Relaxed structures from a DFT study of Cp adsorbed on Mo(110) precovered with 11.4 O per nm²

They can include metastable forms and reference structures, such as a clean host or a free molecule. Learned potentials proposed many of the starting structures, and made any amorphous part.

A slab (C5H5Mo100O20), relaxed in rev-vdW-DF2 with the first 50 atoms held:
130
Lattice="13.6343 0 0 -4.5448 12.8545 0 0 0 22.5" pbc="T T F"
Mo 0 0 6
Mo 2.727 0 6
Mo 5.454 0 6
Mo 8.181 0 6
Mo 10.907 0 6
Mo -0.909 2.571 6
Mo 1.818 2.571 6
Mo 4.545 2.571 6
Mo 7.272 2.571 6
Mo 9.998 2.571 6
Mo -1.818 5.142 6
Mo 0.909 5.142 6
Mo 3.636 5.142 6
Mo 6.363 5.142 6
Mo 9.089 5.142 6
Mo -2.727 7.713 6
Mo 0 7.713 6
Mo 2.727 7.713 6
Mo 5.454 7.713 6
Mo 8.181 7.713 6
Mo -3.636 10.284 6
Mo -0.909 10.284 6
Mo 1.818 10.284 6
Mo 4.545 10.284 6
Mo 7.272 10.284 6
Mo 0.909 1.286 8.226
Mo 3.636 1.286 8.226
Mo 6.363 1.286 8.226
Mo 9.089 1.286 8.226
Mo 11.816 1.286 8.226
Mo 0 3.856 8.226
Mo 2.727 3.856 8.226
Mo 5.454 3.856 8.226
Mo 8.181 3.856 8.226
Mo 10.907 3.856 8.226
Mo -0.909 6.427 8.226
Mo 1.818 6.427 8.226
Mo 4.545 6.427 8.226
Mo 7.272 6.427 8.226
Mo 9.999 6.427 8.226
Mo -1.818 8.998 8.226
Mo 0.909 8.998 8.226
Mo 3.636 8.998 8.226
Mo 6.363 8.998 8.226
Mo 9.089 8.998 8.226
Mo -2.727 11.569 8.226
Mo 0 11.569 8.226
Mo 2.727 11.569 8.226
Mo 5.454 11.569 8.226
Mo 8.181 11.569 8.226
Mo 0.007 0.02 10.441
Mo 7.303 2.55 10.443
Mo 9.973 2.658 10.434
Mo 3.673 5.042 10.45
Mo 0.92 5.094 10.449
Mo 6.395 5.092 10.436
Mo 11.814 5.141 10.449
Mo 2.761 7.611 10.436
Mo 1.851 10.194 10.449
Mo 10.898 0.057 10.495
Mo 1.838 2.53 10.455
Mo 4.579 2.479 10.455
Mo 12.706 2.59 10.465
Mo 9.098 5.192 10.454
Mo -2.725 7.726 10.454
Mo 0.007 7.675 10.46
Mo 5.51 7.665 10.486
Mo 8.177 7.753 10.469
Mo -3.631 10.313 10.452
Mo -0.898 10.257 10.464
Mo 4.598 10.254 10.49
Mo 7.26 10.314 10.524
Mo -1.802 12.826 10.462
Mo 0.944 12.767 10.455
Mo 3.675 12.833 10.453
Mo 11.8 1.436 12.56
Mo 9.047 1.626 12.635
Mo 0.077 3.888 12.629
Mo -0.784 6.431 12.613
Mo 10.102 6.526 12.62
Mo 3.748 8.575 12.635
Mo 6.485 0.883 12.656
Mo 3.738 1.117 12.72
Mo 0.95 1.304 12.703
Mo 5.605 3.449 12.655
Mo 2.854 3.68 12.709
Mo 8.138 4.255 12.657
Mo 4.696 5.996 12.653
Mo 1.953 6.255 12.705
Mo 1.021 8.827 12.722
Mo -1.72 8.991 12.711
Mo 9.192 9.136 12.668
Mo 2.822 11.156 12.651
Mo 0.098 11.396 12.724
Mo -2.643 11.564 12.718
Mo 8.244 11.718 12.674
Mo 7.23 6.831 12.798
Mo 5.351 11.957 12.812
Mo 6.234 9.402 12.964
Mo 10.922 3.985 13.051
O 7.327 2.554 13.624
O 6.481 5.143 13.658
O 5.345 7.674 13.709
O 4.437 10.222 13.715
O 3.704 12.848 13.66
O 13.035 0.569 13.849
O 5.082 0.164 13.91
O 2.26 0.346 13.904
O 4.181 2.741 13.909
O 1.329 2.939 13.877
O 3.264 5.301 13.901
O 0.461 5.486 13.859
O 2.34 7.859 13.907
O -0.45 7.991 13.895
O 10.443 8.056 13.851
O 7.731 8.428 13.886
O 1.426 10.435 13.921
O -1.35 10.594 13.924
O 9.52 10.759 13.89
O 6.759 11.118 13.92
C 11.014 2.784 15.08
C 9.771 3.499 15.097
C 12.075 3.747 15.087
C 10.066 4.897 15.115
C 11.486 5.055 15.111
H 11.136 1.712 15.24
H 8.784 3.061 15.238
H -0.505 3.521 15.238
H 9.341 5.697 15.269
H -1.615 5.991 15.265

A slab (C5H5Mo100O20), relaxed in rev-vdW-DF2 with the first 50 atoms held:
130
Lattice="13.6343 0 0 -4.5448 12.8545 0 0 0 22.5" pbc="T T F"
Mo 0 0 6
Mo 2.727 0 6
Mo 5.454 0 6
Mo 8.181 0 6
Mo 10.907 0 6
Mo -0.909 2.571 6
Mo 1.818 2.571 6
Mo 4.545 2.571 6
Mo 7.272 2.571 6
Mo 9.998 2.571 6
Mo -1.818 5.142 6
Mo 0.909 5.142 6
Mo 3.636 5.142 6
Mo 6.363 5.142 6
Mo 9.089 5.142 6
Mo -2.727 7.713 6
Mo 0 7.713 6
Mo 2.727 7.713 6
Mo 5.454 7.713 6
Mo 8.181 7.713 6
Mo -3.636 10.284 6
Mo -0.909 10.284 6
Mo 1.818 10.284 6
Mo 4.545 10.284 6
Mo 7.272 10.284 6
Mo 0.909 1.286 8.226
Mo 3.636 1.286 8.226
Mo 6.363 1.286 8.226
Mo 9.089 1.286 8.226
Mo 11.816 1.286 8.226
Mo 0 3.856 8.226
Mo 2.727 3.856 8.226
Mo 5.454 3.856 8.226
Mo 8.181 3.856 8.226
Mo 10.907 3.856 8.226
Mo -0.909 6.427 8.226
Mo 1.818 6.427 8.226
Mo 4.545 6.427 8.226
Mo 7.272 6.427 8.226
Mo 9.999 6.427 8.226
Mo -1.818 8.998 8.226
Mo 0.909 8.998 8.226
Mo 3.636 8.998 8.226
Mo 6.363 8.998 8.226
Mo 9.089 8.998 8.226
Mo -2.727 11.569 8.226
Mo 0 11.569 8.226
Mo 2.727 11.569 8.226
Mo 5.454 11.569 8.226
Mo 8.181 11.569 8.226
Mo 0.01 0.021 10.446
Mo 1.841 2.533 10.442
Mo 3.677 5.042 10.442
Mo 0.933 5.088 10.425
Mo 6.394 5.09 10.436
Mo 11.811 5.149 10.419
Mo 9.101 5.19 10.447
Mo 2.751 7.608 10.439
Mo 1.839 10.191 10.437
Mo -3.628 10.31 10.45
Mo 10.893 0.044 10.513
Mo 4.571 2.485 10.457
Mo 7.305 2.545 10.451
Mo -0.919 2.61 10.46
Mo 9.973 2.648 10.507
Mo -2.72 7.721 10.461
Mo 0.005 7.67 10.451
Mo 5.505 7.66 10.482
Mo 8.176 7.752 10.461
Mo 4.582 10.233 10.475
Mo -0.899 10.258 10.463
Mo 7.255 10.312 10.512
Mo -1.805 12.829 10.464
Mo 0.942 12.771 10.451
Mo 3.681 12.824 10.486
Mo 6.448 0.904 12.645
Mo 11.836 1.392 12.591
Mo 0.03 3.878 12.563
Mo 4.704 6.013 12.645
Mo 1.956 6.286 12.641
Mo -0.733 6.41 12.573
Mo 10.09 6.526 12.616
Mo 3.753 8.605 12.619
Mo 2.806 11.17 12.633
Mo 3.714 1.137 12.722
Mo 0.94 1.292 12.7
Mo 5.569 3.468 12.655
Mo 2.783 3.721 12.709
Mo 8.101 4.286 12.653
Mo 1.018 8.839 12.713
Mo -1.706 8.98 12.707
Mo 9.197 9.127 12.659
Mo 0.088 11.406 12.725
Mo -2.636 11.553 12.714
Mo 8.258 11.69 12.682
Mo 8.98 1.713 12.809
Mo 7.228 6.867 12.791
Mo 6.238 9.429 12.947
Mo 5.303 11.987 12.94
Mo 10.944 4.043 13.037
O 7.327 2.609 13.666
O 6.447 5.184 13.651
O 5.337 7.707 13.697
O 4.447 10.266 13.713
O 3.51 12.83 13.701
O 10.453 8.083 13.841
O 5.047 0.177 13.912
O 2.247 0.337 13.902
O 13.095 0.511 13.868
O 10.389 0.824 13.877
O 4.131 2.774 13.901
O 1.248 2.974 13.858
O 3.21 5.344 13.879
O 2.324 7.846 13.878
O -0.427 7.913 13.88
O 7.734 8.45 13.887
O 1.413 10.439 13.916
O -1.35 10.579 13.925
O 9.536 10.739 13.889
O 6.787 11.089 13.946
C -1.397 4.367 14.973
C 11.243 5.416 14.959
C 11.566 3.116 15.141
H -0.324 4.525 15.103
C 9.961 4.786 15.087
H -2.192 6.477 15.103
C 10.166 3.37 15.187
H 12.053 2.157 15.302
H 9.018 5.301 15.267
H 9.391 2.641 15.413

A slab (C5H5Mo100O20), relaxed in rev-vdW-DF2 with the first 50 atoms held:
130
Lattice="13.6343 0 0 -4.5448 12.8545 0 0 0 22.5" pbc="T T F"
Mo 0 0 6
Mo 2.727 0 6
Mo 5.454 0 6
Mo 8.181 0 6
Mo 10.907 0 6
Mo -0.909 2.571 6
Mo 1.818 2.571 6
Mo 4.545 2.571 6
Mo 7.272 2.571 6
Mo 9.998 2.571 6
Mo -1.818 5.142 6
Mo 0.909 5.142 6
Mo 3.636 5.142 6
Mo 6.363 5.142 6
Mo 9.089 5.142 6
Mo -2.727 7.713 6
Mo 0 7.713 6
Mo 2.727 7.713 6
Mo 5.454 7.713 6
Mo 8.181 7.713 6
Mo -3.636 10.284 6
Mo -0.909 10.284 6
Mo 1.818 10.284 6
Mo 4.545 10.284 6
Mo 7.272 10.284 6
Mo 0.909 1.286 8.226
Mo 3.636 1.286 8.226
Mo 6.363 1.286 8.226
Mo 9.089 1.286 8.226
Mo 11.816 1.286 8.226
Mo 0 3.856 8.226
Mo 2.727 3.856 8.226
Mo 5.454 3.856 8.226
Mo 8.181 3.856 8.226
Mo 10.907 3.856 8.226
Mo -0.909 6.427 8.226
Mo 1.818 6.427 8.226
Mo 4.545 6.427 8.226
Mo 7.272 6.427 8.226
Mo 9.999 6.427 8.226
Mo -1.818 8.998 8.226
Mo 0.909 8.998 8.226
Mo 3.636 8.998 8.226
Mo 6.363 8.998 8.226
Mo 9.089 8.998 8.226
Mo -2.727 11.569 8.226
Mo 0 11.569 8.226
Mo 2.727 11.569 8.226
Mo 5.454 11.569 8.226
Mo 8.181 11.569 8.226
Mo -0.91 2.584 10.444
Mo 9.977 2.633 10.446
Mo -1.816 5.141 10.429
Mo 6.391 5.09 10.432
Mo 9.083 5.191 10.435
Mo 2.76 7.61 10.439
Mo 1.849 10.188 10.444
Mo 3.673 12.827 10.449
Mo -0.001 0.025 10.45
Mo 10.884 0.063 10.503
Mo 1.837 2.532 10.451
Mo 4.585 2.482 10.45
Mo 7.327 2.532 10.463
Mo 3.669 5.046 10.454
Mo 0.919 5.097 10.457
Mo -2.726 7.723 10.455
Mo 0.009 7.674 10.462
Mo 5.505 7.662 10.488
Mo 8.172 7.753 10.47
Mo -3.631 10.316 10.451
Mo -0.898 10.256 10.464
Mo 4.599 10.252 10.492
Mo 7.259 10.316 10.517
Mo -1.8 12.828 10.461
Mo 0.948 12.764 10.454
Mo 11.82 1.464 12.646
Mo 5.605 3.475 12.63
Mo 0.073 3.901 12.64
Mo 10.934 3.99 12.644
Mo -0.788 6.446 12.633
Mo 10.117 6.538 12.603
Mo 3.752 8.575 12.637
Mo 2.827 11.162 12.65
Mo 6.506 0.876 12.652
Mo 3.752 1.123 12.716
Mo 0.966 1.301 12.698
Mo 2.841 3.682 12.713
Mo 8.153 4.219 12.67
Mo 4.701 6.002 12.665
Mo 1.956 6.265 12.716
Mo 1.03 8.836 12.724
Mo -1.711 9 12.716
Mo 9.197 9.141 12.669
Mo 0.106 11.398 12.724
Mo -2.627 11.564 12.715
Mo 8.245 11.723 12.676
Mo 9.085 1.64 12.791
Mo 7.24 6.827 12.803
Mo 5.338 11.951 12.803
Mo 6.238 9.407 12.972
O 7.215 2.57 13.63
O 6.492 5.16 13.668
O 5.35 7.683 13.718
O 4.445 10.217 13.715
O 3.663 12.794 13.717
O 10.457 8.05 13.846
O 5.087 0.168 13.905
O 2.28 0.348 13.897
O 13.111 0.523 13.855
O 4.188 2.754 13.892
O 1.325 2.939 13.881
O 3.266 5.306 13.906
O 0.437 5.476 13.871
O 2.345 7.866 13.915
O -0.437 7.998 13.897
O 7.739 8.43 13.879
O 1.434 10.439 13.924
O -1.34 10.601 13.93
O 9.528 10.757 13.883
O 6.754 11.123 13.926
C 11.735 2.828 14.822
C 10.809 1.709 14.934
C 9.585 3.674 14.935
C 10.965 4.05 14.933
C 9.481 2.232 15.028
H -0.846 2.757 15.095
H 8.771 4.361 15.193
H 11.105 0.719 15.28
H 11.369 5.005 15.266
H 8.633 1.708 15.466

A slab (C5H5Mo100O20), relaxed in rev-vdW-DF2 with the first 50 atoms held:
130
Lattice="13.6343 0 0 -4.5448 12.8545 0 0 0 22.5" pbc="T T F"
Mo 0 0 6
Mo 2.727 0 6
Mo 5.454 0 6
Mo 8.181 0 6
Mo 10.907 0 6
Mo -0.909 2.571 6
Mo 1.818 2.571 6
Mo 4.545 2.571 6
Mo 7.272 2.571 6
Mo 9.998 2.571 6
Mo -1.818 5.142 6
Mo 0.909 5.142 6
Mo 3.636 5.142 6
Mo 6.363 5.142 6
Mo 9.089 5.142 6
Mo -2.727 7.713 6
Mo 0 7.713 6
Mo 2.727 7.713 6
Mo 5.454 7.713 6
Mo 8.181 7.713 6
Mo -3.636 10.284 6
Mo -0.909 10.284 6
Mo 1.818 10.284 6
Mo 4.545 10.284 6
Mo 7.272 10.284 6
Mo 0.909 1.286 8.226
Mo 3.636 1.286 8.226
Mo 6.363 1.286 8.226
Mo 9.089 1.286 8.226
Mo 11.816 1.286 8.226
Mo 0 3.856 8.226
Mo 2.727 3.856 8.226
Mo 5.454 3.856 8.226
Mo 8.181 3.856 8.226
Mo 10.907 3.856 8.226
Mo -0.909 6.427 8.226
Mo 1.818 6.427 8.226
Mo 4.545 6.427 8.226
Mo 7.272 6.427 8.226
Mo 9.999 6.427 8.226
Mo -1.818 8.998 8.226
Mo 0.909 8.998 8.226
Mo 3.636 8.998 8.226
Mo 6.363 8.998 8.226
Mo 9.089 8.998 8.226
Mo -2.727 11.569 8.226
Mo 0 11.569 8.226
Mo 2.727 11.569 8.226
Mo 5.454 11.569 8.226
Mo 8.181 11.569 8.226
Mo 10.917 0.028 10.441
Mo -0.893 2.539 10.42
Mo 1.845 2.484 10.431
Mo 9.994 2.584 10.419
Mo -1.802 5.109 10.415
Mo 0.935 5.053 10.431
Mo 9.107 5.141 10.424
Mo 0.019 7.63 10.431
Mo 8.195 7.722 10.446
Mo -0.895 10.201 10.435
Mo 7.29 10.304 10.447
Mo -1.802 12.774 10.442
Mo 8.153 0.045 10.47
Mo 4.582 2.521 10.468
Mo 7.255 2.61 10.531
Mo 3.673 5.093 10.464
Mo 6.367 5.161 10.508
Mo 2.78 7.668 10.475
Mo 5.455 7.741 10.514
Mo 10.911 7.684 10.458
Mo 1.847 10.23 10.461
Mo -3.63 10.27 10.459
Mo 4.531 10.327 10.522
Mo -4.536 12.837 10.45
Mo 0.937 12.811 10.462
Mo 3.708 0.929 12.621
Mo 2.838 3.494 12.625
Mo 0.098 3.786 12.633
Mo 11.032 3.939 12.586
Mo 1.965 6.078 12.615
Mo -0.756 6.343 12.617
Mo 10.134 6.453 12.624
Mo 1.02 8.657 12.613
Mo 0.079 11.217 12.617
Mo 5.497 11.668 12.607
Mo 0.946 1.191 12.706
Mo 11.819 1.345 12.651
Mo 9.209 1.428 12.679
Mo 8.341 3.941 12.726
Mo 7.44 6.505 12.65
Mo -1.712 8.884 12.713
Mo 9.193 9.007 12.712
Mo 6.478 9.132 12.678
Mo -2.659 11.436 12.711
Mo 8.226 11.611 12.706
Mo 6.219 1.771 12.947
Mo 5.334 4.357 12.893
Mo 4.439 6.938 12.934
Mo 2.578 12.057 12.883
Mo 3.506 9.492 12.967
O 5.329 0.039 13.694
O 4.444 2.625 13.699
O 3.561 5.191 13.699
O 2.639 7.748 13.704
O 1.717 10.334 13.697
O 2.279 0.225 13.882
O 13.089 0.39 13.888
O 7.699 0.801 13.915
O 1.347 2.823 13.878
O 6.812 3.466 13.919
O 0.484 5.365 13.854
O 5.96 5.987 13.895
O -0.397 7.895 13.877
O 10.489 7.932 13.888
O 7.755 8.128 13.855
O 4.992 8.576 13.948
O -1.323 10.488 13.907
O 9.52 10.619 13.905
O 6.755 10.801 13.87
O 4.07 11.192 13.914
C 10.553 1.843 14.659
C 9.357 2.74 14.672
C 11.729 2.748 14.687
C 9.851 4.123 14.754
C 11.277 4.111 14.855
H 12.705 2.432 15.061
H 9.25 4.956 15.13
H 8.474 2.448 15.245
H -1.737 4.921 15.238
H 10.553 0.942 15.281

A slab (Mo100O20), relaxed in rev-vdW-DF2 with the first 50 atoms held:
120
Lattice="13.6343 0 0 -4.5448 12.8545 0 0 0 22.5" pbc="T T F"
Mo 0 0 6
Mo 2.727 0 6
Mo 5.454 0 6
Mo 8.181 0 6
Mo 10.907 0 6
Mo -0.909 2.571 6
Mo 1.818 2.571 6
Mo 4.545 2.571 6
Mo 7.272 2.571 6
Mo 9.998 2.571 6
Mo -1.818 5.142 6
Mo 0.909 5.142 6
Mo 3.636 5.142 6
Mo 6.363 5.142 6
Mo 9.089 5.142 6
Mo -2.727 7.713 6
Mo 0 7.713 6
Mo 2.727 7.713 6
Mo 5.454 7.713 6
Mo 8.181 7.713 6
Mo -3.636 10.284 6
Mo -0.909 10.284 6
Mo 1.818 10.284 6
Mo 4.545 10.284 6
Mo 7.272 10.284 6
Mo 0.909 1.286 8.226
Mo 3.636 1.286 8.226
Mo 6.363 1.286 8.226
Mo 9.089 1.286 8.226
Mo 11.816 1.286 8.226
Mo 0 3.856 8.226
Mo 2.727 3.856 8.226
Mo 5.454 3.856 8.226
Mo 8.181 3.856 8.226
Mo 10.907 3.856 8.226
Mo -0.909 6.427 8.226
Mo 1.818 6.427 8.226
Mo 4.545 6.427 8.226
Mo 7.272 6.427 8.226
Mo 9.999 6.427 8.226
Mo -1.818 8.998 8.226
Mo 0.909 8.998 8.226
Mo 3.636 8.998 8.226
Mo 6.363 8.998 8.226
Mo 9.089 8.998 8.226
Mo -2.727 11.569 8.226
Mo 0 11.569 8.226
Mo 2.727 11.569 8.226
Mo 5.454 11.569 8.226
Mo 8.181 11.569 8.226
Mo 0.013 0.015 10.443
Mo -0.899 2.571 10.44
Mo 9.981 2.647 10.428
Mo -1.819 5.145 10.437
Mo 6.388 5.093 10.437
Mo 9.076 5.208 10.432
Mo 2.757 7.609 10.438
Mo 1.853 10.194 10.447
Mo 10.897 0.058 10.497
Mo 1.838 2.528 10.461
Mo 4.584 2.485 10.465
Mo 7.304 2.55 10.451
Mo 3.668 5.042 10.455
Mo 0.917 5.089 10.468
Mo -2.726 7.724 10.459
Mo 0.007 7.674 10.468
Mo 5.504 7.663 10.485
Mo 8.171 7.755 10.477
Mo -3.627 10.312 10.451
Mo -0.897 10.257 10.466
Mo 4.599 10.251 10.49
Mo 7.257 10.319 10.524
Mo -1.798 12.829 10.463
Mo 0.947 12.773 10.459
Mo 3.674 12.834 10.456
Mo 10.94 3.981 12.541
Mo 11.787 1.461 12.574
Mo 10.125 6.515 12.628
Mo 3.752 8.572 12.638
Mo 6.488 0.888 12.671
Mo 3.737 1.119 12.721
Mo 0.946 1.311 12.709
Mo 9.05 1.619 12.666
Mo 5.616 3.456 12.676
Mo 2.843 3.68 12.716
Mo 0.044 3.9 12.67
Mo 8.193 4.198 12.666
Mo 4.705 5.995 12.663
Mo 1.953 6.263 12.715
Mo -0.797 6.438 12.662
Mo 1.028 8.834 12.722
Mo -1.712 8.996 12.717
Mo 9.197 9.128 12.669
Mo 2.829 11.155 12.652
Mo 0.102 11.401 12.724
Mo -2.641 11.568 12.72
Mo 8.243 11.723 12.676
Mo 7.248 6.814 12.807
Mo 5.348 11.958 12.829
Mo 6.237 9.393 12.97
O 7.373 2.556 13.646
O 6.51 5.134 13.65
O 5.345 7.673 13.717
O 4.443 10.213 13.717
O 3.695 12.831 13.677
O 13.022 0.575 13.837
O 10.464 8.053 13.848
O 5.083 0.167 13.911
O 2.262 0.348 13.903
O 4.187 2.747 13.902
O 1.319 2.945 13.88
O 3.27 5.305 13.901
O 0.457 5.478 13.88
O 2.345 7.866 13.912
O -0.432 7.999 13.903
O 7.738 8.418 13.876
O 1.432 10.441 13.919
O -1.344 10.601 13.925
O 9.523 10.757 13.881
O 6.76 11.107 13.913
